Relaxed crystal structures

Pd2Ge (Pnma), relaxed in r2SCAN:
{"group": "Pnma", "cell": {"a": 6.652, "b": 3.54, "c": 15.4}, "sites": [["Pd", "4c", 0.0138, 0.25, 0.0702], ["Pd", "4c", 0.0666, 0.25, 0.7867], ["Pd", "4c", 0.1377, 0.25, 0.5548], ["Pd", "4c", 0.1097, 0.25, 0.3404], ["Ge", "4c", 0.255, 0.25, 0.9406], ["Ge", "4c", 0.2474, 0.25, 0.1905]]}

Pd4InGe (Pnma), relaxed in r2SCAN:
{"group": "Pnma", "cell": {"a": 6.984, "b": 3.379, "c": 16.333}, "sites": [["Pd", "4c", 0.0139, 0.25, 0.067], ["Pd", "4c", 0.0462, 0.25, 0.7938], ["Pd", "4c", 0.126, 0.25, 0.5519], ["Pd", "4c", 0.136, 0.25, 0.3468], ["In", "4c", 0.2652, 0.25, 0.189], ["Ge", "4c", 0.2501, 0.25, 0.946]]}

Pd4InGe (Pmc21), relaxed in r2SCAN:
{"group": "Pmc2_1", "cell": {"a": 4.124, "b": 8.045, "c": 5.722}, "sites": [["Pd", "2a", 0, 0.9477, 0.038], ["Pd", "2a", 0, 0.2965, 0.1711], ["In", "2a", 0, 0.3651, 0.7114], ["Pd", "2b", 0.5, 0.5434, 0.9305], ["Pd", "2b", 0.5, 0.1647, 0.8614], ["Ge", "2b", 0.5, 0.1449, 0.3007]]}

PdGe (Pnma), relaxed in PBEsol:
{"group": "Pnma", "cell": {"a": 5.733, "b": 3.556, "c": 6.208}, "sites": [["Pd", "4c", 0.0053, 0.25, 0.1891], ["Ge", "4c", 0.1843, 0.25, 0.5799]]}

Pr3Pd4Ge4 (Immm), relaxed in r2SCAN:
{"group": "Immm", "cell": {"a": 4.204, "b": 4.365, "c": 25.01}, "sites": [["Pr", "2a", 0, 0, 0], ["Pr", "4j", 0.5, 0, 0.3519], ["Pd", "4i", 0, 0, 0.2496], ["Pd", "4j", 0.5, 0, 0.0968], ["Ge", "4i", 0, 0, 0.4499], ["Ge", "4j", 0.5, 0, 0.1959]]}

Pd6Ag3Ge (P21/m), relaxed in r2SCAN:
{"group": "P2_1/m", "cell": {"a": 8.64, "b": 4.049, "c": 8.992, "beta": 95.56}, "sites": [["Pd", "2e", 0.0418, 0.25, 0.3909], ["Pd", "2e", 0.1621, 0.25, 0.6826], ["Pd", "2e", 0.2295, 0.25, 0.9853], ["Pd", "2e", 0.4544, 0.25, 0.5962], ["Pd", "2e", 0.6425, 0.25, 0.2081], ["Pd", "2e", 0.8994, 0.25, 0.8455], ["Ag", "2e", 0.3349, 0.25, 0.2881], ["Ag", "2e", 0.5587, 0.25, 0.9027], ["Ag", "2e", 0.7537, 0.25, 0.517], ["Ge", "2e", 0.911, 0.25, 0.1374]]}
